Relaxed structures: Fm-3m Ag(110) on F-43m Li2AgSb(110)

8 cells of Ag(110) on 3 of Li2AgSb(110), with [001] along [1-1-2]; the film is strained by −1.3% and −1.3% in the plane and +1.4% along its normal. The learned potential PET-MAD placed the film on the substrate, for up to three pairs of terminations. DFT then relaxed up to 6 Å on each side of the interface, with the rest of the substrate held and the rest of the film rigid, and the same atoms of each slab alone.

The interface (Ag94Li60Sb30), relaxed in r2SCAN+rVV10:
184
Lattice="4.6549 6.583 0 -9.3098 6.583 0 0 0 48" pbc="T T F"
Sb -4.654 4.939 7.34
Sb 0.001 4.939 7.34
Sb -4.654 11.522 7.34
Li -2.326 3.525 7.438
Li 2.329 3.525 7.438
Li -2.326 10.108 7.438
Li 0.003 1.508 7.672
Li -4.652 8.091 7.672
Li 0.003 8.091 7.672
Ag -6.98 6.361 7.771
Ag -2.325 6.361 7.771
Ag 2.329 6.361 7.771
Sb -2.329 1.697 9.759
Ag -4.655 3.368 9.768
Ag 0 3.368 9.768
Li -4.651 6.456 9.79
Li 0.004 6.456 9.79
Sb -6.984 8.28 9.759
Sb -2.329 8.28 9.759
Ag -4.655 9.951 9.768
Li -4.651 13.039 9.79
Li -2.327 4.828 9.928
Li 2.328 4.828 9.928
Li -2.327 11.411 9.928
Li 0 1.646 12.128
Li -2.327 3.292 12.128
Li 2.327 3.291 12.128
Sb -4.655 4.937 12.128
Sb 0 4.937 12.128
Ag -6.982 6.583 12.128
Ag -2.327 6.583 12.128
Ag 2.327 6.583 12.128
Li -4.655 8.229 12.128
Li 0 8.229 12.128
Li -2.327 9.874 12.128
Sb -4.655 11.52 12.128
Li 0 0 14.455
Sb -2.327 1.646 14.455
Ag -4.655 3.291 14.455
Ag 0 3.292 14.455
Li -6.982 4.937 14.455
Li -2.327 4.937 14.455
Li 2.327 4.937 14.455
Li -4.655 6.583 14.455
Li 0 6.583 14.455
Sb -6.982 8.229 14.455
Sb -2.327 8.229 14.455
Ag -4.655 9.874 14.455
Li 0 1.646 16.783
Li -2.327 3.292 16.783
Li 2.327 3.292 16.783
Sb -4.655 4.937 16.783
Sb 0 4.937 16.783
Ag -6.982 6.583 16.783
Ag -2.327 6.583 16.783
Ag 2.327 6.583 16.783
Li -4.655 8.229 16.783
Li 0 8.229 16.783
Li -2.327 9.874 16.783
Sb -4.655 11.52 16.783
Li 0 0 19.11
Sb -2.327 1.646 19.11
Ag -4.655 3.291 19.11
Ag 0 3.292 19.11
Li -6.982 4.937 19.11
Li -2.327 4.937 19.11
Li 2.327 4.937 19.11
Li -4.655 6.583 19.11
Li 0 6.583 19.11
Sb -6.982 8.229 19.11
Sb -2.327 8.229 19.11
Ag -4.655 9.874 19.11
Li 0 1.646 21.438
Li -2.327 3.292 21.438
Li 2.327 3.292 21.438
Sb -4.655 4.937 21.438
Sb 0 4.937 21.438
Ag -6.982 6.583 21.438
Ag -2.327 6.583 21.438
Ag 2.327 6.583 21.438
Li -4.655 8.229 21.438
Li 0 8.229 21.438
Li -2.327 9.874 21.438
Sb -4.655 11.52 21.438
Li 0 0 23.765
Sb -2.327 1.646 23.765
Ag -4.655 3.291 23.765
Ag 0 3.292 23.765
Li -6.982 4.937 23.765
Li -2.327 4.937 23.765
Li 2.327 4.937 23.765
Li -4.655 6.583 23.765
Li 0 6.583 23.765
Sb -6.982 8.229 23.765
Sb -2.327 8.229 23.765
Ag -4.655 9.874 23.765
Li -0.206 1.855 25.962
Li -2.473 3.519 25.988
Sb -4.76 5.04 25.993
Ag 2.398 6.422 26.003
Ag -7.165 6.681 25.977
Li -2.268 9.74 26.04
Ag -2.321 6.484 26.091
Li 0.081 7.975 26.13
Sb 0.042 4.874 26.188
Sb -4.627 11.367 26.193
Li -6.989 9.784 26.283
Li -4.614 8.085 26.554
Li -6.878 5.039 27.985
Li 0.041 0.2 28.087
Sb -2.257 1.805 28.052
Ag -0.103 9.895 28.119
Sb -2.283 8.16 28.398
Ag 0.473 2.976 28.553
Li -1.732 4.544 28.693
Li 2.475 5.3 28.7
Sb -6.697 7.759 28.653
Li -4.29 6.015 28.862
Ag -4.306 10.431 28.95
Li 0.222 7.07 29.028
Ag -6.271 4.61 30.488
Ag -8.567 6.284 30.509
Ag -6.511 9.774 30.547
Ag -1.596 1.39 30.616
Ag 0.513 4.819 30.617
Ag -1.796 6.438 30.619
Ag -4.123 8.11 30.579
Ag -3.905 3.103 30.659
Ag -4.054 5.563 31.949
Ag 2.975 5.556 31.933
Ag -4.024 10.511 31.945
Ag 0.629 2.249 32.006
Ag -1.679 3.94 32.019
Ag -6.35 7.189 31.976
Ag 0.635 7.219 32.011
Ag -1.678 8.865 32.026
Ag -1.683 1.442 33.458
Ag -4.008 3.09 33.505
Ag -6.365 4.74 33.462
Ag 0.674 4.733 33.494
Ag -8.672 6.387 33.464
Ag -1.691 6.382 33.492
Ag -4.017 8.024 33.455
Ag -6.339 9.666 33.461
Ag 0.647 2.267 34.939
Ag -1.675 3.906 34.926
Ag -4.023 5.563 34.924
Ag 2.987 5.561 34.913
Ag -6.338 7.2 34.921
Ag 0.648 7.195 34.943
Ag -1.692 8.854 34.934
Ag -4.018 10.488 34.914
Ag -1.681 1.443 36.397
Ag -4.008 3.089 36.397
Ag -6.336 4.734 36.397
Ag 0.646 4.734 36.397
Ag -8.663 6.38 36.397
Ag -1.681 6.38 36.397
Ag -4.008 8.026 36.397
Ag -6.336 9.672 36.397
Ag 0.647 2.263 37.845
Ag -1.681 3.909 37.845
Ag -4.008 5.555 37.845
Ag 2.974 5.555 37.845
Ag -6.336 7.2 37.845
Ag 0.647 7.2 37.845
Ag -1.681 8.846 37.845
Ag -4.008 10.492 37.845
Ag -1.681 1.439 39.349
Ag -4.008 3.085 39.349
Ag -6.336 4.731 39.349
Ag 0.646 4.731 39.349
Ag -8.663 6.377 39.349
Ag -1.681 6.377 39.349
Ag -4.008 8.022 39.349
Ag -6.336 9.668 39.349
Ag 0.644 2.261 40.707
Ag -1.683 3.907 40.707
Ag -4.011 5.552 40.707
Ag 2.971 5.553 40.707
Ag -6.338 7.198 40.707
Ag 0.644 7.198 40.707
Ag -1.684 8.844 40.707
Ag -4.011 10.49 40.707

The strained slab of Fm-3m Ag(110) alone (Ag64), relaxed in r2SCAN+rVV10:
64
Lattice="4.6549 6.583 0 -9.3098 6.583 0 0 0 24" pbc="T T F"
Ag -1.675 1.433 6.956
Ag -4.002 3.078 6.956
Ag -6.33 4.724 6.956
Ag 0.653 4.724 6.956
Ag -8.657 6.37 6.956
Ag -1.675 6.37 6.956
Ag -4.002 8.016 6.956
Ag -6.33 9.661 6.956
Ag 0.654 2.256 8.316
Ag -1.673 3.902 8.316
Ag -4.001 5.547 8.316
Ag 2.982 5.547 8.316
Ag -6.328 7.193 8.316
Ag 0.654 7.193 8.316
Ag -1.673 8.839 8.316
Ag -4.001 10.485 8.316
Ag -1.673 1.433 9.823
Ag -4 3.079 9.823
Ag -6.328 4.725 9.823
Ag 0.654 4.725 9.823
Ag -8.655 6.371 9.823
Ag -1.673 6.371 9.823
Ag -4 8.016 9.823
Ag -6.328 9.662 9.823
Ag 0.654 2.257 11.268
Ag -1.673 3.903 11.268
Ag -4 5.548 11.268
Ag 2.982 5.548 11.268
Ag -6.328 7.194 11.268
Ag 0.654 7.194 11.268
Ag -1.673 8.84 11.268
Ag -4 10.486 11.268
Ag -1.673 1.434 12.735
Ag -4.001 3.079 12.735
Ag -6.328 4.725 12.735
Ag 0.654 4.725 12.735
Ag -8.655 6.371 12.735
Ag -1.673 6.371 12.735
Ag -4.001 8.017 12.735
Ag -6.328 9.662 12.735
Ag 0.655 2.254 14.182
Ag -1.673 3.9 14.182
Ag -4 5.545 14.182
Ag 2.982 5.546 14.182
Ag -6.328 7.191 14.182
Ag 0.655 7.191 14.182
Ag -1.673 8.837 14.182
Ag -4 10.483 14.182
Ag -1.673 1.43 15.686
Ag -4.001 3.076 15.686
Ag -6.328 4.722 15.686
Ag 0.654 4.722 15.686
Ag -8.655 6.367 15.686
Ag -1.673 6.367 15.686
Ag -4.001 8.013 15.686
Ag -6.328 9.659 15.686
Ag 0.652 2.252 17.044
Ag -1.676 3.897 17.044
Ag -4.003 5.543 17.044
Ag 2.979 5.543 17.044
Ag -6.33 7.189 17.044
Ag 0.652 7.189 17.044
Ag -1.676 8.835 17.044
Ag -4.003 10.48 17.044
